Relaxed structures: F-43m ZnS(110) on Fm-3m Mg2Si(110)

4 cells of ZnS(110) on 3 of Mg2Si(110), with [1-10] along [1-1-2]; the film is strained by +1.9% and +1.9% in the plane and −1.3% along its normal. The learned potential PET-MAD placed the film on the substrate, for up to three pairs of terminations. DFT then relaxed up to 6 Å on each side of the interface, with the rest of the substrate held and the rest of the film rigid, and the same atoms of each slab alone.

The interface (60 Mg, 40 S, 30 Si and 40 Zn atoms), relaxed in r2SCAN+rVV10:
170
Lattice="4.4702 6.3218 0 -8.9404 6.3218 0 0 0 53.76" pbc="T T F"
Si -2.237 3.16 7.267
Si 2.233 3.16 7.267
Si -2.237 9.482 7.267
Mg -0.001 1.705 7.382
Mg -4.471 4.61 7.387
Mg -0.001 4.61 7.387
Mg -4.471 8.026 7.382
Mg -0.001 8.026 7.382
Mg -4.471 10.932 7.387
Si 0.001 0.001 9.483
Mg -2.234 1.607 9.505
Mg -2.233 4.716 9.506
Mg 2.237 4.716 9.506
Si -4.469 6.322 9.483
Si 0.001 6.322 9.483
Mg -6.704 7.928 9.505
Mg -2.234 7.928 9.505
Mg -2.234 11.038 9.506
Mg 0 1.58 11.757
Si -2.235 3.161 11.757
Si 2.235 3.161 11.757
Mg -4.47 4.741 11.757
Mg 0 4.741 11.757
Mg -4.47 7.902 11.757
Mg 0 7.902 11.757
Si -2.235 9.483 11.757
Mg -4.47 11.063 11.757
Si 0 0 13.992
Mg -2.235 1.58 13.992
Mg -6.705 4.741 13.992
Mg -2.235 4.741 13.992
Mg 2.235 4.741 13.992
Si -4.47 6.322 13.992
Si 0 6.322 13.992
Mg -6.705 7.902 13.992
Mg -2.235 7.902 13.992
Mg 0 1.58 16.227
Si -2.235 3.161 16.227
Si 2.235 3.161 16.227
Mg -4.47 4.741 16.227
Mg 0 4.741 16.227
Mg -4.47 7.902 16.227
Mg 0 7.902 16.227
Si -2.235 9.483 16.227
Mg -4.47 11.063 16.227
Si 0 0 18.462
Mg -2.235 1.58 18.462
Mg -6.705 4.741 18.462
Mg -2.235 4.741 18.462
Mg 2.235 4.741 18.462
Si -4.47 6.322 18.462
Si 0 6.322 18.462
Mg -6.705 7.902 18.462
Mg -2.235 7.902 18.462
Mg 0 1.58 20.698
Si -2.235 3.161 20.698
Si 2.235 3.161 20.698
Mg -4.47 4.741 20.698
Mg 0 4.741 20.698
Mg -4.47 7.902 20.698
Mg 0 7.902 20.698
Si -2.235 9.483 20.698
Mg -4.47 11.063 20.698
Si 0.001 0.014 22.915
Mg -2.239 4.731 22.947
Mg 2.236 4.753 22.897
Si -0.005 6.318 22.892
Mg -6.703 7.917 22.918
Mg -2.246 7.883 22.921
Mg 2.238 7.889 22.944
Mg -2.248 11.065 22.933
Si -4.474 6.304 22.995
Mg 0.046 1.602 25.145
Si 2.233 3.202 25.081
Mg -0.02 4.721 25.09
Mg -0.034 7.913 25.1
Si -2.26 9.446 25.136
Mg -4.467 11.059 25.121
Si -2.244 3.117 25.23
Mg -4.488 4.642 25.172
Mg -4.507 7.925 25.218
Mg -6.687 4.737 27.241
Si -0.032 6.362 27.154
Si -8.844 6.32 27.303
Mg -6.742 8.013 27.333
Mg -2.088 4.742 27.385
Mg 2.274 4.702 27.449
Si -4.389 6.246 27.499
Mg 2.311 7.722 27.469
Mg -2.239 7.927 27.477
Zn -5.443 9.369 29.26
S -2.948 9.721 29.333
S -0.805 3.622 29.485
Zn -7.845 5.98 29.455
Zn -0.537 6.088 29.502
S -5.383 6.723 29.505
S 1.644 6.908 29.869
Zn -2.681 2.764 30.346
S -1.879 6.757 31.345
Zn -1.945 9.104 31.341
Zn 0.427 2.831 31.395
Zn -4.116 6.051 31.375
S -8.521 6.782 31.502
S -6.317 9.95 31.455
S -4.25 3.716 31.573
Zn 2.717 5.943 31.638
S -0.775 3.606 33.287
Zn -0.791 5.968 33.285
S -5.207 6.801 33.313
Zn -5.213 9.143 33.325
S -2.996 9.925 33.287
Zn -2.988 2.807 33.376
Zn -7.387 5.952 33.353
S 1.423 6.786 33.388
Zn 0.366 2.813 35.199
S -4.127 3.619 35.198
Zn -4.104 5.974 35.199
Zn 2.601 5.974 35.199
S -8.597 6.78 35.198
S -1.892 6.78 35.198
Zn -1.869 9.135 35.199
S -6.362 9.941 35.198
Zn -2.986 2.813 37.074
S -0.774 3.619 37.073
Zn -7.457 5.974 37.074
Zn -0.751 5.974 37.074
S -5.244 6.78 37.073
S 1.461 6.78 37.073
Zn -5.222 9.135 37.074
S -3.009 9.941 37.073
Zn 0.366 2.813 38.949
S -4.127 3.619 38.948
Zn -4.104 5.974 38.949
Zn 2.601 5.974 38.949
S -8.597 6.78 38.948
S -1.892 6.78 38.948
Zn -1.869 9.135 38.949
S -6.362 9.941 38.948
Zn -2.986 2.813 40.824
S -0.774 3.619 40.822
Zn -7.457 5.974 40.824
Zn -0.751 5.974 40.824
S -5.244 6.78 40.822
S 1.461 6.78 40.822
Zn -5.222 9.135 40.824
S -3.009 9.941 40.822
Zn 0.374 2.811 42.672
S -4.114 3.613 42.712
Zn -4.097 5.972 42.672
Zn 2.609 5.972 42.672
S -8.584 6.774 42.712
S -1.879 6.774 42.712
Zn -1.861 9.132 42.672
S -6.349 9.934 42.712
Zn -2.982 2.814 44.642
S -0.771 3.62 44.563
Zn -7.452 5.975 44.642
Zn -0.747 5.975 44.642
S -5.241 6.781 44.563
S 1.464 6.781 44.563
Zn -5.217 9.136 44.642
S -3.006 9.942 44.563
Zn 0.68 2.59 45.993
Zn -3.79 5.751 45.993
Zn 2.915 5.751 45.993
Zn -1.555 8.912 45.993
S -4.064 3.575 46.535
S -8.534 6.735 46.535
S -1.829 6.735 46.535
S -6.299 9.896 46.535

The strained slab of F-43m ZnS(110) alone (40 S and 40 Zn atoms), relaxed in r2SCAN+rVV10:
80
Lattice="4.4702 6.3218 0 -8.9404 6.3218 0 0 0 30.24" pbc="T T F"
S -0.716 3.558 6.596
S -5.186 6.719 6.595
S 1.518 6.719 6.595
S -2.954 9.882 6.594
Zn -2.677 2.573 7.137
Zn -7.147 5.735 7.136
Zn -0.443 5.734 7.137
Zn -4.913 8.895 7.135
Zn 0.365 2.797 8.489
Zn -4.105 5.957 8.489
Zn 2.6 5.958 8.489
Zn -1.871 9.12 8.488
S -4.13 3.602 8.572
S -8.599 6.764 8.571
S -1.894 6.765 8.572
S -6.365 9.925 8.571
S -0.766 3.594 10.422
S -5.235 6.756 10.422
S 1.47 6.755 10.421
S -3.001 9.916 10.421
Zn -2.983 2.792 10.459
Zn -7.452 5.953 10.459
Zn -0.748 5.952 10.459
Zn -5.218 9.114 10.459
Zn 0.359 2.798 12.31
S -4.134 3.604 12.309
Zn -4.111 5.959 12.31
Zn 2.594 5.959 12.31
S -8.604 6.765 12.309
S -1.899 6.765 12.309
Zn -1.876 9.12 12.31
S -6.369 9.926 12.309
Zn -2.993 2.798 14.185
S -0.781 3.604 14.183
Zn -7.464 5.959 14.185
Zn -0.758 5.959 14.185
S -5.251 6.765 14.183
S 1.454 6.765 14.183
Zn -5.229 9.12 14.185
S -3.016 9.926 14.183
Zn 0.359 2.798 16.059
S -4.134 3.604 16.058
Zn -4.111 5.959 16.059
Zn 2.594 5.959 16.059
S -8.604 6.765 16.058
S -1.899 6.765 16.058
Zn -1.876 9.12 16.059
S -6.369 9.926 16.058
Zn -2.993 2.798 17.934
S -0.781 3.604 17.933
Zn -7.464 5.959 17.934
Zn -0.758 5.959 17.934
S -5.251 6.765 17.933
S 1.454 6.765 17.933
Zn -5.229 9.12 17.934
S -3.016 9.926 17.933
Zn 0.367 2.795 19.783
S -4.121 3.597 19.822
Zn -4.104 5.956 19.783
Zn 2.602 5.956 19.783
S -8.591 6.758 19.822
S -1.886 6.758 19.822
Zn -1.869 9.117 19.783
S -6.356 9.919 19.822
S -0.778 3.605 21.674
S -5.248 6.766 21.674
S 1.457 6.766 21.674
S -3.013 9.927 21.674
Zn -2.989 2.799 21.752
Zn -7.459 5.959 21.752
Zn -0.754 5.959 21.752
Zn -5.224 9.12 21.752
Zn 0.673 2.575 23.104
Zn -3.797 5.736 23.104
Zn 2.908 5.735 23.104
Zn -1.562 8.896 23.104
S -4.071 3.559 23.646
S -8.541 6.72 23.646
S -1.836 6.72 23.646
S -6.306 9.881 23.646
